Relaxed crystal structures

CuTaWO7 (C2/m), relaxed in r2SCAN+rVV10:
{"group": "C2/m", "cell": {"a": 9.661, "b": 5.61, "c": 10.716, "beta": 101.26}, "sites": [["Cu", "4i", 0.2425, 0, 0.0333], ["Ta", "4i", 0.039, 0, 0.7919], ["W", "4i", 0.3585, 0, 0.6192], ["O", "4i", 0.1264, 0, 0.1517], ["O", "4i", 0.2242, 0, 0.7115], ["O", "4i", 0.2905, 0, 0.4581], ["O", "8j", 0.0256, 0.2479, 0.341], ["O", "8j", 0.1364, 0.2352, 0.9147]]}

CuTaWO7 (P-1), relaxed in r2SCAN+rVV10:
{"group": "P-1", "cell": {"a": 8.639, "b": 4.829, "c": 5.476, "alpha": 89.35, "beta": 89.66, "gamma": 74.2}, "sites": [["Cu", "1f", 0.5, 0, 0.5], ["Cu", "1e", 0.5, 0.5, 0], ["Ta", "2i", 0.2107, 0.1342, 0.1562], ["W", "2i", 0.207, 0.6406, 0.661], ["O", "2i", 0.9924, 0.1138, 0.2537], ["O", "2i", 0.1487, 0.3625, 0.8864], ["O", "2i", 0.1518, 0.4867, 0.3977], ["O", "2i", 0.2879, 0.9213, 0.4997], ["O", "2i", 0.2887, 0.7737, 0.992], ["O", "2i", 0.42, 0.2068, 0.1948], ["O", "2i", 0.4184, 0.3759, 0.6933]]}

CuTaWO7 (P21/c), relaxed in r2SCAN+rVV10:
{"group": "P2_1/n", "cell": {"a": 4.738, "b": 16.763, "c": 5.575, "beta": 89.39}, "sites": [["Cu", "4e", 0.2411, 0.2496, 0.4923], ["Ta", "4e", 0.2395, 0.1048, 0.1671], ["W", "4e", 0.7365, 0.1025, 0.6722], ["O", "4e", 0.1, 0.9959, 0.253], ["O", "4e", 0.4503, 0.0704, 0.9121], ["O", "4e", 0.5415, 0.0719, 0.423], ["O", "4e", 0.0384, 0.1469, 0.4888], ["O", "4e", 0.9369, 0.1486, 0.9786], ["O", "4e", 0.4545, 0.2029, 0.216], ["O", "4e", 0.5359, 0.2027, 0.7139]]}

CuTaWO7 (Cc), relaxed in r2SCAN+rVV10:
{"group": "Cc", "cell": {"a": 16.658, "b": 4.833, "c": 5.488, "beta": 90}, "sites": [["Cu", "4a", 0.25, 0.2577, 0.5], ["Ta", "4a", 0.1053, 0.2522, 0.1619], ["W", "4a", 0.3968, 0.256, 0.8475], ["O", "4a", 0.9961, 0.1117, 0.2479], ["O", "4a", 0.0762, 0.4334, 0.8831], ["O", "4a", 0.1477, 0.0738, 0.4906], ["O", "4a", 0.2147, 0.4173, 0.192], ["O", "4a", 0.4262, 0.0632, 0.1025], ["O", "4a", 0.3589, 0.4285, 0.4997], ["O", "4a", 0.2958, 0.09, 0.8001]]}

CuTaWO7 (P21), relaxed in r2SCAN+rVV10:
{"group": "P2_1", "cell": {"a": 5.777, "b": 4.932, "c": 33.016, "beta": 89.97}, "sites": [["Ta", "2a", 0.4236, 0.16, 0.0386], ["Ta", "2a", 0.0672, 0.6583, 0.039], ["Cu", "2a", 0.8757, 0.1789, 0.1081], ["Cu", "2a", 0.5632, 0.6815, 0.1072], ["W", "2a", 0.3564, 0.2038, 0.1745], ["W", "2a", 0.0133, 0.7041, 0.1788], ["Cu", "2a", 0.8295, 0.2131, 0.2457], ["Cu", "2a", 0.5125, 0.7161, 0.2451], ["Ta", "2a", 0.3494, 0.2507, 0.3138], ["Ta", "2a", -0.0124, 0.75, 0.314], ["W", "2a", 0.8519, 0.2503, 0.393], ["W", "2a", 0.4823, 0.7504, 0.3931], ["O", "2a", 0.1325, 0.3343, 0.0019], ["O", "2a", 0.374, 0.8338, 0.0017], ["O", "2a", 0.1457, -0.0099, 0.0647], ["O", "2a", 0.3535, 0.4951, 0.0661], ["O", "2a", 0.6269, 0.0012, 0.0747], ["O", "2a", 0.8673, 0.4917, 0.0732], ["O", "2a", 0.5573, 0.3643, 0.1412], ["O", "2a", 0.8189, 0.8496, 0.141], ["O", "2a", 0.0787, 0.3769, 0.1463], ["O", "2a", 0.2853, 0.8898, 0.146], ["O", "2a", 0.0621, 0.0208, 0.2086], ["O", "2a", 0.2911, 0.5272, 0.2071], ["O", "2a", 0.5323, 0.0369, 0.212], ["O", "2a", 0.8204, 0.5311, 0.2121], ["O", "2a", 0.5606, 0.397, 0.2781], ["O", "2a", 0.7759, 0.895, 0.2781], ["O", "2a", 0.0716, 0.4199, 0.288], ["O", "2a", 0.2645, 0.9202, 0.2881], ["O", "2a", 0.0332, 0.0792, 0.3511], ["O", "2a", 0.301, 0.5795, 0.3511], ["O", "2a", 0.5292, 0.0635, 0.3549], ["O", "2a", 0.8054, 0.5632, 0.3548], ["O", "2a", 0.5808, 0.4334, 0.4165], ["O", "2a", 0.7537, 0.9333, 0.4165], ["O", "2a", 0.0584, 0.3693, 0.4241], ["O", "2a", 0.2765, 0.8684, 0.4245], ["O", "2a", 0.1756, 0.1233, 0.5046], ["O", "2a", 0.3499, 0.2504, 0.498]]}

CuTaWO7 (P-1), relaxed in r2SCAN+rVV10:
{"group": "P-1", "cell": {"a": 35.325, "b": 4.657, "c": 5.617, "alpha": 89.79, "beta": 87.5, "gamma": 89}, "sites": [["Ta", "2i", 0.0466, 0.2326, 0.1804], ["Ta", "2i", 0.0508, 0.7433, 0.6704], ["Cu", "2i", 0.1227, 0.2249, 0.4836], ["W", "2i", 0.1245, 0.7098, -0.0163], ["Cu", "2i", 0.193, 0.1853, 0.1318], ["W", "2i", 0.1928, 0.6838, 0.6144], ["Cu", "2i", 0.2629, 0.1469, 0.4473], ["W", "2i", 0.2614, 0.6638, -0.0548], ["Ta", "2i", 0.3381, 0.1416, 0.1205], ["Ta", "2i", 0.3371, 0.6168, 0.6128], ["W", "2i", 0.4167, 0.0883, 0.793], ["Cu", "2i", 0.4104, 0.6104, 0.2965], ["O", "2i", -0.0012, 0.0737, 0.2456], ["O", "2i", 0.0363, 0.4575, 0.9203], ["O", "2i", 0.0363, 0.538, 0.4109], ["O", "2i", 0.0742, 0.0428, 0.4671], ["O", "2i", 0.0766, 0.9539, 0.9676], ["O", "2i", 0.101, 0.4603, 0.1823], ["O", "2i", 0.1005, 0.5478, 0.7011], ["O", "2i", 0.1464, 0.9693, 0.1747], ["O", "2i", 0.151, 0.9313, 0.6992], ["O", "2i", 0.1691, 0.4371, 0.4285], ["O", "2i", 0.1673, 0.4809, 0.9158], ["O", "2i", 0.2168, 0.9343, 0.4177], ["O", "2i", 0.2186, 0.8893, 0.9035], ["O", "2i", 0.2396, 0.3971, 0.1472], ["O", "2i", 0.2347, 0.4406, 0.6757], ["O", "2i", 0.2854, 0.9008, 0.138], ["O", "2i", 0.2861, 0.8257, 0.6586], ["O", "2i", 0.3109, 0.3383, 0.3974], ["O", "2i", 0.3089, 0.4059, 0.8991], ["O", "2i", 0.3533, 0.9031, 0.8473], ["O", "2i", 0.3509, 0.8401, 0.3431], ["O", "2i", 0.3842, 0.3254, 0.0993], ["O", "2i", 0.3817, 0.3862, 0.6171], ["O", "2i", 0.4239, 0.882, 0.5272], ["O", "2i", 0.4251, 0.8348, 0.0263], ["O", "2i", 0.455, 0.3047, 0.7924], ["O", "2i", 0.4884, 0.1762, 0.2652], ["O", "2i", 0.4742, 0.4114, 0.2941]]}

CuTaWO7 (P1), relaxed in r2SCAN+rVV10:
{"group": "P1", "cell": {"a": 3.859, "b": 10.2, "c": 10.977, "alpha": 65.69, "beta": 80.12, "gamma": 79.29}, "sites": [["Cu", "1a", 0, 0, 0], ["Cu", "1a", 0.1463, 0.9273, 0.7723], ["Cu", "1a", 0.3696, 0.2207, 0.0211], ["Ta", "1a", 0.1796, 0.5986, 0.023], ["Ta", "1a", 0.7662, 0.6991, 0.7528], ["Ta", "1a", 0.9464, 0.304, 0.7811], ["W", "1a", 0.2143, 0.0844, 0.3903], ["W", "1a", 0.8438, 0.8297, 0.3737], ["W", "1a", 0.9628, 0.449, 0.3991], ["O", "1a", 0.0448, 0.1011, 0.8016], ["O", "1a", 0.0829, 0.5501, 0.2117], ["O", "1a", 0.1006, 0.8228, 0.9683], ["O", "1a", 0.1035, 0.2705, 0.3815], ["O", "1a", 0.1985, 0.0094, 0.5707], ["O", "1a", 0.2454, 0.7, 0.7944], ["O", "1a", 0.2734, 0.4184, 0.0235], ["O", "1a", 0.305, 0.1469, 0.2102], ["O", "1a", 0.341, 0.8668, 0.3872], ["O", "1a", 0.4323, 0.3032, 0.8117], ["O", "1a", 0.4725, 0.0284, 0.0158], ["O", "1a", 0.509, 0.4525, 0.3971], ["O", "1a", 0.6685, 0.892, 0.7606], ["O", "1a", 0.6961, 0.6218, 0.9707], ["O", "1a", 0.7579, 0.0362, 0.3858], ["O", "1a", 0.8275, 0.7702, 0.5673], ["O", "1a", 0.8576, 0.502, 0.7677], ["O", "1a", 0.8929, 0.2084, 0.989], ["O", "1a", 0.9108, 0.6405, 0.4047], ["O", "1a", 0.9351, 0.8991, 0.1995], ["O", "1a", 0.9869, 0.3659, 0.5825]]}

CuTaWO7 (P21), relaxed in r2SCAN+rVV10:
{"group": "P2_1", "cell": {"a": 4.644, "b": 4.936, "c": 41.174, "beta": 95.66}, "sites": [["Ta", "2a", 0.2624, 0.8487, 0.0144], ["Ta", "2a", 0.2811, 0.3443, 0.063], ["Cu", "2a", 0.7831, 0.8282, 0.0856], ["Cu", "2a", 0.7917, 0.3081, 0.1289], ["W", "2a", 0.3043, 0.8015, 0.1523], ["W", "2a", 0.2625, 0.2935, 0.2014], ["Cu", "2a", 0.7755, 0.787, 0.2248], ["Cu", "2a", 0.784, 0.2677, 0.2679], ["Ta", "2a", 0.2849, 0.75, 0.291], ["Ta", "2a", 0.3009, 0.245, 0.339], ["W", "2a", 0.8262, 0.7488, 0.3707], ["W", "2a", 0.8583, 0.2491, 0.4204], ["O", "2a", 0.0316, 0.5108, 0.0181], ["O", "2a", 0.5013, 0.1786, 0.0182], ["O", "2a", 0.0645, 1.024, 0.0482], ["O", "2a", 0.504, 0.6679, 0.0506], ["O", "2a", 1.0244, 0.5094, 0.0867], ["O", "2a", 0.5563, 0.1587, 0.091], ["O", "2a", 1.0273, 0.9658, 0.1237], ["O", "2a", 0.5355, 0.6367, 0.1265], ["O", "2a", 0.0663, 0.4773, 0.1605], ["O", "2a", 0.5062, 0.1091, 0.1639], ["O", "2a", 0.0606, 0.9859, 0.1899], ["O", "2a", 0.5005, 0.6178, 0.1932], ["O", "2a", 1.0312, 0.4582, 0.2272], ["O", "2a", 0.5396, 0.1293, 0.23], ["O", "2a", 1.01, 0.9352, 0.2629], ["O", "2a", 0.5416, 0.5869, 0.2672], ["O", "2a", 0.0613, 0.4281, 0.3027], ["O", "2a", 0.4962, 0.0756, 0.3052], ["O", "2a", 0.051, 0.9198, 0.3367], ["O", "2a", 0.5352, 0.5921, 0.3369], ["O", "2a", 1.0661, 0.4407, 0.3699], ["O", "2a", 0.5823, 0.0708, 0.3711], ["O", "2a", 1.0518, 0.9411, 0.4022], ["O", "2a", 0.645, 0.5635, 0.4019], ["O", "2a", 0.1222, 0.4056, 0.4449], ["O", "2a", 0.6421, 0.0952, 0.4456], ["O", "2a", 0.1757, 0.9272, 0.4899], ["O", "2a", 0.6713, 0.567, 0.4917]]}

CuTaWO7 (P1), relaxed in r2SCAN+rVV10:
{"group": "P1", "cell": {"a": 5.784, "b": 4.939, "c": 33.109, "alpha": 89.32, "beta": 90.2, "gamma": 91.47}, "sites": [["W", "1a", 0.435, 0.25, 0.1066], ["W", "1a", 0.0661, 0.7462, 0.106], ["Ta", "1a", 0.9352, 0.2435, 0.1845], ["Ta", "1a", 0.5796, 0.7384, 0.185], ["Cu", "1a", 0.4417, 0.2133, 0.2522], ["Cu", "1a", 0.1357, 0.7129, 0.2542], ["Ta", "1a", 0.9966, 0.1911, 0.3216], ["Ta", "1a", 0.6422, 0.6867, 0.3221], ["Ta", "1a", 0.4979, 0.185, 0.3991], ["Ta", "1a", 0.1421, 0.6794, 0.3988], ["Cu", "1a", 0.9472, 0.1949, 0.4684], ["Cu", "1a", 0.6394, 0.6981, 0.4667], ["W", "1a", 0.4199, 0.2148, 0.5339], ["W", "1a", 0.073, 0.7105, 0.5405], ["Cu", "1a", 0.8556, 0.2277, 0.6076], ["Cu", "1a", 0.5469, 0.7326, 0.6058], ["W", "1a", 0.3299, 0.2497, 0.673], ["W", "1a", -0.0169, 0.7455, 0.6795], ["Cu", "1a", 0.765, 0.2621, 0.7467], ["Cu", "1a", 0.4558, 0.7644, 0.745], ["Ta", "1a", 0.2621, 0.284, 0.8145], ["Ta", "1a", 0.9052, 0.778, 0.814], ["W", "1a", 0.7635, 0.2774, 0.8923], ["W", "1a", 0.3944, 0.7733, 0.8932], ["O", "1a", 0.6392, 0.3727, 0.0748], ["O", "1a", 0.8609, 0.8663, 0.0751], ["O", "1a", 0.1617, 0.4313, 0.0833], ["O", "1a", 0.3352, 0.9347, 0.0825], ["O", "1a", 0.1164, 0.0586, 0.1443], ["O", "1a", 0.3908, 0.5576, 0.1443], ["O", "1a", 0.6188, 0.074, 0.1477], ["O", "1a", 0.8799, 0.5745, 0.1482], ["O", "1a", 0.6509, 0.4024, 0.2119], ["O", "1a", 0.8535, 0.9118, 0.2111], ["O", "1a", 0.1361, 0.4053, 0.2193], ["O", "1a", 0.3745, 0.8936, 0.2197], ["O", "1a", 0.1995, 0.0331, 0.2869], ["O", "1a", 0.4468, 0.5198, 0.2869], ["O", "1a", 0.7225, 0.0179, 0.2951], ["O", "1a", 0.9306, 0.5277, 0.2947], ["O", "1a", 0.7055, 0.3587, 0.3583], ["O", "1a", 0.9447, 0.86, 0.3588], ["O", "1a", 0.2061, 0.359, 0.3624], ["O", "1a", 0.4459, 0.8603, 0.3619], ["O", "1a", 0.2237, 0.0085, 0.4251], ["O", "1a", 0.4314, 0.5178, 0.426], ["O", "1a", 0.7015, 0.0238, 0.4345], ["O", "1a", 0.944, 0.5084, 0.4335], ["O", "1a", 0.622, 0.383, 0.5014], ["O", "1a", 0.8914, 0.8604, 0.5006], ["O", "1a", 0.145, 0.3868, 0.5073], ["O", "1a", 0.3604, 0.9056, 0.506], ["O", "1a", 0.135, 0.0228, 0.5677], ["O", "1a", 0.3488, 0.5417, 0.5671], ["O", "1a", 0.6043, 0.0683, 0.5739], ["O", "1a", 0.8674, 0.5452, 0.5725], ["O", "1a", 0.5354, 0.415, 0.6409], ["O", "1a", 0.7983, 0.892, 0.6396], ["O", "1a", 0.054, 0.4187, 0.6464], ["O", "1a", 0.2676, 0.9373, 0.6458], ["O", "1a", 0.0422, 0.0547, 0.7074], ["O", "1a", 0.258, 0.5731, 0.7063], ["O", "1a", 0.5111, 0.0996, 0.7128], ["O", "1a", 0.7814, 0.5768, 0.712], ["O", "1a", 0.4654, 0.4504, 0.7802], ["O", "1a", 0.6995, 0.9369, 0.7787], ["O", "1a", -0.0229, 0.446, 0.7871], ["O", "1a", 0.1796, 0.9545, 0.7884], ["O", "1a", 0.9446, 0.1071, 0.8512], ["O", "1a", 0.2068, 0.608, 0.8511], ["O", "1a", 0.4426, 0.092, 0.8549], ["O", "1a", 0.718, 0.5909, 0.8547], ["O", "1a", 0.4921, 0.4551, 0.9158], ["O", "1a", 0.6655, 0.958, 0.9165], ["O", "1a", -0.0295, 0.3953, 0.9237], ["O", "1a", 0.1917, 0.8874, 0.9245], ["O", "1a", 0.0829, 0.1355, 0.0038], ["O", "1a", 0.2576, 0.268, 0.9977], ["O", "1a", 0.7332, 0.6351, 0.9946], ["O", "1a", 0.5686, 0.7721, 0.0015]]}

CuW2O7 (C2/c), relaxed in r2SCAN+rVV10:
{"group": "C2/c", "cell": {"a": 16.539, "b": 5.012, "c": 5.494, "beta": 90.31}, "sites": [["Cu", "4c", 0.25, 0.25, 0], ["W", "8f", 0.105, 0.2456, 0.6492], ["O", "4e", 0, 0.8678, 0.25], ["O", "8f", 0.0764, 0.4384, 0.3961], ["O", "8f", 0.1372, 0.0615, 0.9992], ["O", "8f", 0.206, 0.3843, 0.7044]]}

WO3 (P21/c), no spin, relaxed in r2SCAN+rVV10:
{"group": "P2_1/n", "cell": {"a": 7.377, "b": 7.353, "c": 7.572, "beta": 91.55}, "sites": [["W", "4e", 0.2666, 0.0106, 0.2844], ["W", "4e", 0.2334, 0.0172, 0.7812], ["O", "4e", 0.0031, 0.0422, 0.207], ["O", "4e", 0.9949, 0.4568, 0.2084], ["O", "4e", 0.2871, 0.2559, 0.2965], ["O", "4e", 0.2003, 0.2549, 0.72], ["O", "4e", 0.2909, 0.0449, 0.0072], ["O", "4e", 0.29, 0.4643, 0.9949]]}

CuTaWO7 (C2/c), relaxed in r2SCAN+rVV10:
{"group": "C2/c", "cell": {"a": 7.583, "b": 12.681, "c": 9.808, "beta": 90.55}, "sites": [["Cu", "8f", 0.2269, 0.1253, 0.2518], ["Ta", "8f", 0.2328, 0.1255, 0.9376], ["W", "8f", 0.2345, 0.376, 0.434], ["O", "8f", 0.004, 0.385, 0.4744], ["O", "8f", 0.0101, 0.1381, 0.5879], ["O", "8f", 0.1938, 0.379, 0.2517], ["O", "8f", 0.2195, 0.0323, 0.1087], ["O", "8f", 0.2128, 0.0345, 0.3949], ["O", "8f", 0.2261, 0.2175, 0.3953], ["O", "8f", 0.2333, 0.2169, 0.1096]]}
